Relaxed structures from a DFT study of Ga on Ru's site at the coherent twin boundary on (10-12) in Ru (P63/mmc)

They can include metastable forms and reference structures, such as a clean host or a free molecule. Learned potentials proposed many of the starting structures, and made any amorphous part.

A guest at one site (GaRu263), relaxed in r2SCAN:
264
Lattice="8.1128 -6.3332 0 8.1128 6.3332 0 0 0 34.8499" pbc="T T T"
Ru 8.113 5.914 0.436
Ru 2.704 -0.4 0.461
Ru 5.408 -0.398 0.462
Ru 8.113 -0.4 0.461
Ru 10.817 -0.398 0.462
Ru 13.521 -0.4 0.461
Ru 5.387 -4.155 0.986
Ru 10.839 -4.155 0.986
Ga 8.113 -4.145 0.979
Ru 5.39 2.188 0.978
Ru 8.113 2.182 0.98
Ru 10.836 2.188 0.978
Ru 4.057 -2.137 2.02
Ru 6.755 -2.116 2.043
Ru 9.47 -2.116 2.043
Ru 12.169 -2.137 2.02
Ru 6.761 4.188 2.017
Ru 9.465 4.188 2.017
Ru 1.37 0.444 2.569
Ru 14.855 0.444 2.569
Ru 4.054 0.454 2.559
Ru 6.763 0.464 2.56
Ru 9.463 0.464 2.56
Ru 12.171 0.454 2.559
Ru 5.411 -3.859 3.619
Ru 10.815 -3.859 3.619
Ru 8.113 -3.839 3.643
Ru 5.408 2.478 3.618
Ru 8.113 2.467 3.612
Ru 10.818 2.478 3.618
Ru 2.693 -1.26 4.102
Ru 5.403 -1.269 4.12
Ru 8.113 -1.277 4.1
Ru 10.822 -1.269 4.12
Ru 13.533 -1.26 4.102
Ru 8.113 5.065 4.109
Ru 1.352 0.722 5.196
Ru 4.055 0.722 5.194
Ru 6.759 0.72 5.191
Ru 9.467 0.72 5.191
Ru 12.17 0.722 5.194
Ru 14.873 0.722 5.196
Ru 4.059 -3.033 5.719
Ru 6.759 -3.029 5.731
Ru 9.466 -3.029 5.731
Ru 12.166 -3.033 5.719
Ru 6.762 3.301 5.724
Ru 9.463 3.301 5.724
Ru 2.705 -1.038 6.689
Ru 5.41 -1.039 6.687
Ru 8.113 -1.031 6.692
Ru 10.816 -1.039 6.687
Ru 13.521 -1.038 6.689
Ru 8.113 5.297 6.69
Ru 8.113 -4.636 7.334
Ru 2.705 1.696 7.335
Ru 5.409 1.705 7.335
Ru 8.113 1.685 7.321
Ru 10.817 1.705 7.335
Ru 13.521 1.696 7.335
Ru 4.057 -2.746 8.643
Ru 6.76 -2.743 8.648
Ru 9.466 -2.743 8.648
Ru 12.169 -2.746 8.643
Ru 1.349 -0.157 8.639
Ru 4.061 -0.157 8.638
Ru 6.753 -0.155 8.641
Ru 9.472 -0.155 8.641
Ru 12.165 -0.157 8.638
Ru 14.876 -0.157 8.639
Ru 6.761 3.589 8.647
Ru 9.465 3.589 8.647
Ru 5.408 1.696 9.95
Ru 10.818 1.696 9.95
Ru 8.113 -4.638 9.953
Ru 2.704 1.692 9.953
Ru 8.113 1.688 9.955
Ru 13.522 1.692 9.953
Ru 2.705 -1.033 10.588
Ru 5.408 -1.033 10.592
Ru 8.113 -1.029 10.588
Ru 10.817 -1.033 10.592
Ru 13.521 -1.033 10.588
Ru 8.113 5.301 10.591
Ru 4.057 -3.031 11.561
Ru 6.761 -3.03 11.56
Ru 9.465 -3.03 11.56
Ru 12.169 -3.031 11.561
Ru 6.761 3.303 11.559
Ru 9.465 3.303 11.559
Ru 1.352 0.721 12.092
Ru 4.056 0.721 12.092
Ru 6.76 0.722 12.093
Ru 9.465 0.722 12.093
Ru 12.169 0.721 12.092
Ru 14.873 0.721 12.092
Ru 2.704 -1.269 13.169
Ru 5.409 -1.269 13.17
Ru 8.113 -1.269 13.17
Ru 10.817 -1.269 13.17
Ru 13.521 -1.269 13.169
Ru 8.113 5.064 13.17
Ru 5.409 -3.859 13.665
Ru 8.113 -3.858 13.663
Ru 10.817 -3.859 13.665
Ru 5.408 2.475 13.664
Ru 8.113 2.475 13.664
Ru 10.817 2.475 13.664
Ru 1.352 0.456 14.721
Ru 4.056 0.456 14.722
Ru 6.761 0.456 14.722
Ru 9.465 0.456 14.722
Ru 12.169 0.456 14.722
Ru 14.874 0.456 14.721
Ru 4.056 -2.137 15.262
Ru 6.761 -2.137 15.263
Ru 9.465 -2.137 15.263
Ru 12.169 -2.137 15.262
Ru 6.761 4.196 15.262
Ru 9.465 4.196 15.262
Ru 5.408 -4.145 16.299
Ru 8.113 -4.146 16.3
Ru 10.817 -4.145 16.299
Ru 5.409 2.188 16.299
Ru 8.113 2.188 16.299
Ru 10.817 2.188 16.299
Ru 2.704 -0.396 16.819
Ru 5.409 -0.396 16.818
Ru 8.113 -0.396 16.819
Ru 10.817 -0.396 16.818
Ru 13.522 -0.396 16.819
Ru 8.113 5.937 16.818
Ru 4.056 -2.416 17.885
Ru 6.761 -2.417 17.885
Ru 9.465 -2.417 17.885
Ru 12.169 -2.416 17.885
Ru 6.761 3.917 17.885
Ru 9.465 3.917 17.885
Ru 6.761 -5.001 18.404
Ru 9.465 -5.001 18.404
Ru 4.056 1.333 18.404
Ru 6.761 1.333 18.404
Ru 9.465 1.333 18.404
Ru 12.169 1.333 18.404
Ru 2.704 -0.676 19.441
Ru 5.409 -0.676 19.441
Ru 8.113 -0.676 19.441
Ru 10.817 -0.676 19.441
Ru 13.521 -0.676 19.441
Ru 8.113 5.657 19.442
Ru 5.408 -3.269 19.982
Ru 8.113 -3.269 19.982
Ru 10.817 -3.269 19.982
Ru 5.409 3.064 19.982
Ru 8.113 3.064 19.982
Ru 10.817 3.064 19.982
Ru 1.352 1.045 21.039
Ru 4.057 1.045 21.039
Ru 6.76 1.046 21.039
Ru 9.465 1.046 21.039
Ru 12.169 1.045 21.039
Ru 14.874 1.045 21.039
Ru 4.056 -1.544 21.534
Ru 6.76 -1.544 21.533
Ru 9.465 -1.544 21.533
Ru 12.169 -1.544 21.534
Ru 6.761 4.789 21.534
Ru 9.465 4.789 21.534
Ru 5.409 -3.534 22.613
Ru 8.113 -3.533 22.613
Ru 10.817 -3.534 22.613
Ru 5.408 2.8 22.612
Ru 8.113 2.799 22.613
Ru 10.817 2.8 22.612
Ru 8.113 -6.115 23.144
Ru 2.705 0.219 23.143
Ru 5.409 0.218 23.143
Ru 8.113 0.218 23.141
Ru 10.817 0.218 23.143
Ru 13.521 0.219 23.143
Ru 4.057 -1.779 24.113
Ru 6.76 -1.78 24.112
Ru 9.466 -1.78 24.112
Ru 12.169 -1.779 24.113
Ru 6.76 4.554 24.112
Ru 9.466 4.554 24.112
Ru 6.76 -4.511 24.755
Ru 9.465 -4.511 24.755
Ru 4.056 1.822 24.755
Ru 6.761 1.822 24.753
Ru 9.464 1.822 24.753
Ru 12.169 1.822 24.755
Ru 5.409 -2.659 26.062
Ru 8.113 -2.657 26.062
Ru 10.817 -2.659 26.062
Ru 2.704 -0.068 26.068
Ru 5.409 -0.07 26.062
Ru 8.113 -0.063 26.072
Ru 10.816 -0.07 26.062
Ru 13.522 -0.068 26.068
Ru 5.41 3.675 26.062
Ru 8.113 3.675 26.062
Ru 10.816 3.675 26.062
Ru 8.113 6.265 26.061
Ru 6.761 -4.511 27.373
Ru 9.464 -4.511 27.373
Ru 4.058 1.823 27.373
Ru 6.761 1.821 27.368
Ru 9.465 1.821 27.368
Ru 12.168 1.823 27.373
Ru 4.056 -1.784 28.012
Ru 6.76 -1.786 28.014
Ru 9.466 -1.786 28.014
Ru 12.169 -1.784 28.012
Ru 6.762 4.547 28.013
Ru 9.464 4.547 28.013
Ru 8.113 -6.114 28.99
Ru 2.705 0.213 28.979
Ru 5.409 0.214 28.984
Ru 8.113 0.214 28.977
Ru 10.817 0.214 28.984
Ru 13.521 0.213 28.979
Ru 5.408 -3.537 29.514
Ru 8.113 -3.537 29.515
Ru 10.817 -3.537 29.514
Ru 5.411 2.793 29.512
Ru 8.113 2.804 29.524
Ru 10.815 2.793 29.512
Ru 4.058 -1.548 30.591
Ru 6.762 -1.548 30.591
Ru 9.464 -1.548 30.591
Ru 12.167 -1.548 30.591
Ru 6.76 4.786 30.593
Ru 9.465 4.786 30.593
Ru 1.355 1.04 31.08
Ru 4.058 1.043 31.088
Ru 6.759 1.039 31.083
Ru 9.467 1.039 31.083
Ru 12.167 1.043 31.088
Ru 14.871 1.04 31.08
Ru 5.407 -3.276 32.142
Ru 8.113 -3.275 32.145
Ru 10.819 -3.276 32.142
Ru 8.113 3.058 32.144
Ru 5.41 3.066 32.152
Ru 10.816 3.066 32.152
Ru 2.71 -0.686 32.679
Ru 5.417 -0.691 32.696
Ru 8.113 -0.68 32.687
Ru 10.809 -0.691 32.696
Ru 13.516 -0.686 32.679
Ru 8.113 5.663 32.694
Ru 6.757 -5.025 33.699
Ru 9.469 -5.025 33.699
Ru 4.059 1.326 33.719
Ru 6.76 1.329 33.726
Ru 9.465 1.329 33.726
Ru 12.167 1.326 33.719
Ru 4.059 -2.42 34.245
Ru 6.758 -2.402 34.228
Ru 9.468 -2.402 34.228
Ru 12.167 -2.42 34.245
Ru 6.762 3.909 34.24
Ru 9.464 3.909 34.24

A guest at one site (GaRu263), relaxed in r2SCAN:
264
Lattice="8.1128 -6.3332 0 8.1128 6.3332 0 0 0 34.8499" pbc="T T T"
Ru 2.724 -0.398 0.462
Ru 5.384 -0.392 0.455
Ga 8.113 -0.398 0.46
Ru 10.841 -0.392 0.455
Ru 13.502 -0.398 0.462
Ru 8.113 5.938 0.46
Ru 5.408 -4.146 0.979
Ru 8.113 -4.147 0.98
Ru 10.818 -4.146 0.979
Ru 5.41 2.188 0.98
Ru 8.113 2.212 1.001
Ru 10.816 2.188 0.98
Ru 6.758 -2.155 2.033
Ru 9.468 -2.155 2.033
Ru 4.059 -2.137 2.016
Ru 12.167 -2.137 2.016
Ru 6.76 4.204 2.023
Ru 9.466 4.204 2.023
Ru 1.352 0.458 2.557
Ru 4.053 0.461 2.564
Ru 6.758 0.481 2.587
Ru 9.468 0.481 2.587
Ru 12.172 0.461 2.564
Ru 14.873 0.458 2.557
Ru 8.113 -3.856 3.617
Ru 5.418 -3.845 3.607
Ru 10.808 -3.845 3.607
Ru 5.403 2.481 3.621
Ru 8.113 2.466 3.606
Ru 10.823 2.481 3.621
Ru 2.703 -1.272 4.105
Ru 5.409 -1.264 4.112
Ru 8.113 -1.266 4.108
Ru 10.817 -1.264 4.112
Ru 13.523 -1.272 4.105
Ru 8.113 5.069 4.111
Ru 1.355 0.723 5.195
Ru 4.056 0.721 5.192
Ru 6.757 0.725 5.2
Ru 9.468 0.725 5.2
Ru 12.17 0.721 5.192
Ru 14.871 0.723 5.195
Ru 4.058 -3.028 5.722
Ru 6.761 -3.027 5.725
Ru 9.464 -3.027 5.725
Ru 12.168 -3.028 5.722
Ru 6.759 3.304 5.72
Ru 9.467 3.304 5.72
Ru 2.703 -1.028 6.692
Ru 5.407 -1.034 6.691
Ru 8.113 -1.027 6.687
Ru 10.819 -1.034 6.691
Ru 13.523 -1.028 6.692
Ru 8.113 5.295 6.685
Ru 8.113 -4.631 7.334
Ru 2.704 1.696 7.33
Ru 5.406 1.702 7.334
Ru 8.113 1.69 7.322
Ru 10.819 1.702 7.334
Ru 13.522 1.696 7.33
Ru 4.058 -2.746 8.648
Ru 6.759 -2.745 8.64
Ru 9.467 -2.745 8.64
Ru 12.168 -2.746 8.648
Ru 1.351 -0.155 8.642
Ru 4.057 -0.157 8.642
Ru 6.759 -0.156 8.641
Ru 9.466 -0.156 8.641
Ru 12.169 -0.157 8.642
Ru 14.875 -0.155 8.642
Ru 6.76 3.592 8.648
Ru 9.466 3.592 8.648
Ru 8.113 -4.636 9.946
Ru 5.408 1.696 9.949
Ru 8.113 1.695 9.947
Ru 10.817 1.696 9.949
Ru 2.704 1.694 9.951
Ru 13.522 1.694 9.951
Ru 2.704 -1.035 10.591
Ru 5.409 -1.034 10.591
Ru 8.113 -1.036 10.59
Ru 10.817 -1.034 10.591
Ru 13.522 -1.035 10.591
Ru 8.113 5.297 10.591
Ru 4.057 -3.032 11.56
Ru 6.76 -3.033 11.561
Ru 9.465 -3.033 11.561
Ru 12.169 -3.032 11.56
Ru 6.761 3.3 11.559
Ru 9.464 3.3 11.559
Ru 1.352 0.72 12.092
Ru 4.057 0.719 12.092
Ru 6.761 0.719 12.091
Ru 9.464 0.719 12.091
Ru 12.169 0.719 12.092
Ru 14.874 0.72 12.092
Ru 2.704 -1.271 13.17
Ru 5.409 -1.271 13.17
Ru 8.113 -1.271 13.17
Ru 10.817 -1.271 13.17
Ru 13.521 -1.271 13.17
Ru 8.113 5.063 13.169
Ru 5.408 -3.86 13.664
Ru 8.113 -3.86 13.664
Ru 10.817 -3.86 13.664
Ru 5.408 2.473 13.664
Ru 8.113 2.473 13.665
Ru 10.817 2.473 13.664
Ru 1.352 0.454 14.722
Ru 4.056 0.454 14.722
Ru 6.761 0.454 14.722
Ru 9.465 0.454 14.722
Ru 12.169 0.454 14.722
Ru 14.873 0.454 14.722
Ru 4.056 -2.139 15.262
Ru 6.761 -2.139 15.263
Ru 9.465 -2.139 15.263
Ru 12.169 -2.139 15.262
Ru 6.761 4.194 15.262
Ru 9.465 4.194 15.262
Ru 5.409 -4.147 16.299
Ru 8.113 -4.147 16.3
Ru 10.817 -4.147 16.299
Ru 5.409 2.186 16.3
Ru 8.113 2.186 16.299
Ru 10.817 2.186 16.3
Ru 2.704 -0.398 16.819
Ru 5.409 -0.398 16.818
Ru 8.113 -0.399 16.819
Ru 10.817 -0.398 16.818
Ru 13.521 -0.398 16.819
Ru 8.113 5.935 16.819
Ru 4.056 -2.419 17.885
Ru 6.761 -2.419 17.885
Ru 9.465 -2.419 17.885
Ru 12.169 -2.419 17.885
Ru 6.761 3.915 17.885
Ru 9.465 3.915 17.885
Ru 6.761 -5.003 18.405
Ru 9.465 -5.003 18.405
Ru 4.056 1.33 18.404
Ru 6.761 1.331 18.404
Ru 9.465 1.331 18.404
Ru 12.169 1.33 18.404
Ru 2.704 -0.678 19.441
Ru 5.409 -0.678 19.442
Ru 8.113 -0.678 19.441
Ru 10.817 -0.678 19.442
Ru 13.521 -0.678 19.441
Ru 8.113 5.655 19.442
Ru 5.408 -3.271 19.982
Ru 8.113 -3.271 19.983
Ru 10.817 -3.271 19.982
Ru 5.409 3.062 19.982
Ru 8.113 3.062 19.982
Ru 10.817 3.062 19.982
Ru 1.352 1.043 21.04
Ru 4.057 1.043 21.04
Ru 6.761 1.043 21.04
Ru 9.465 1.043 21.04
Ru 12.169 1.043 21.04
Ru 14.874 1.043 21.04
Ru 4.056 -1.546 21.534
Ru 6.761 -1.546 21.534
Ru 9.465 -1.546 21.534
Ru 12.169 -1.546 21.534
Ru 6.76 4.787 21.534
Ru 9.465 4.787 21.534
Ru 5.409 -3.536 22.613
Ru 8.113 -3.535 22.612
Ru 10.817 -3.536 22.613
Ru 5.408 2.797 22.612
Ru 8.113 2.798 22.612
Ru 10.817 2.797 22.612
Ru 8.113 -6.118 23.146
Ru 2.705 0.216 23.143
Ru 5.409 0.216 23.144
Ru 8.113 0.216 23.144
Ru 10.817 0.216 23.144
Ru 13.521 0.216 23.143
Ru 4.057 -1.783 24.113
Ru 6.761 -1.782 24.113
Ru 9.465 -1.782 24.113
Ru 12.168 -1.783 24.113
Ru 6.761 4.55 24.112
Ru 9.465 4.55 24.112
Ru 6.759 -4.512 24.754
Ru 9.466 -4.512 24.754
Ru 4.056 1.822 24.753
Ru 6.76 1.821 24.754
Ru 9.465 1.821 24.754
Ru 12.169 1.822 24.753
Ru 5.409 -2.659 26.064
Ru 8.113 -2.66 26.063
Ru 10.816 -2.659 26.064
Ru 2.704 -0.069 26.067
Ru 5.409 -0.069 26.062
Ru 8.113 -0.07 26.063
Ru 10.816 -0.069 26.062
Ru 13.521 -0.069 26.067
Ru 5.408 3.675 26.063
Ru 8.113 3.675 26.063
Ru 10.817 3.675 26.063
Ru 8.113 6.262 26.053
Ru 6.761 -4.518 27.369
Ru 9.465 -4.518 27.369
Ru 4.055 1.823 27.374
Ru 6.76 1.821 27.373
Ru 9.465 1.821 27.373
Ru 12.17 1.823 27.374
Ru 4.056 -1.785 28.016
Ru 6.762 -1.782 28.012
Ru 9.464 -1.782 28.012
Ru 12.17 -1.785 28.016
Ru 6.761 4.55 28.012
Ru 9.465 4.55 28.012
Ru 8.113 -6.113 28.994
Ru 2.702 0.212 28.978
Ru 5.408 0.216 28.981
Ru 8.113 0.217 28.982
Ru 10.818 0.216 28.981
Ru 13.524 0.212 28.978
Ru 5.409 -3.533 29.52
Ru 8.113 -3.537 29.511
Ru 10.817 -3.533 29.52
Ru 5.408 2.797 29.516
Ru 8.113 2.798 29.515
Ru 10.818 2.797 29.516
Ru 4.058 -1.546 30.596
Ru 6.758 -1.55 30.588
Ru 9.468 -1.55 30.588
Ru 12.167 -1.546 30.596
Ru 6.761 4.786 30.589
Ru 9.465 4.786 30.589
Ru 1.353 1.043 31.088
Ru 4.055 1.04 31.085
Ru 6.761 1.042 31.083
Ru 9.464 1.042 31.083
Ru 12.17 1.04 31.085
Ru 14.872 1.043 31.088
Ru 5.403 -3.273 32.138
Ru 10.822 -3.273 32.138
Ru 8.113 3.06 32.149
Ru 8.113 -3.263 32.154
Ru 5.42 3.051 32.153
Ru 10.806 3.051 32.153
Ru 2.704 -0.682 32.683
Ru 5.409 -0.679 32.686
Ru 8.113 -0.697 32.661
Ru 10.817 -0.679 32.686
Ru 13.521 -0.682 32.683
Ru 8.113 5.659 32.688
Ru 6.764 -5.011 33.724
Ru 9.462 -5.011 33.724
Ru 4.056 1.331 33.725
Ru 6.743 1.342 33.714
Ru 9.483 1.342 33.714
Ru 12.169 1.331 33.725
Ru 4.056 -2.419 34.241
Ru 6.757 -2.438 34.219
Ru 9.468 -2.438 34.219
Ru 12.169 -2.419 34.241
Ru 6.761 3.921 34.246
Ru 9.465 3.921 34.246
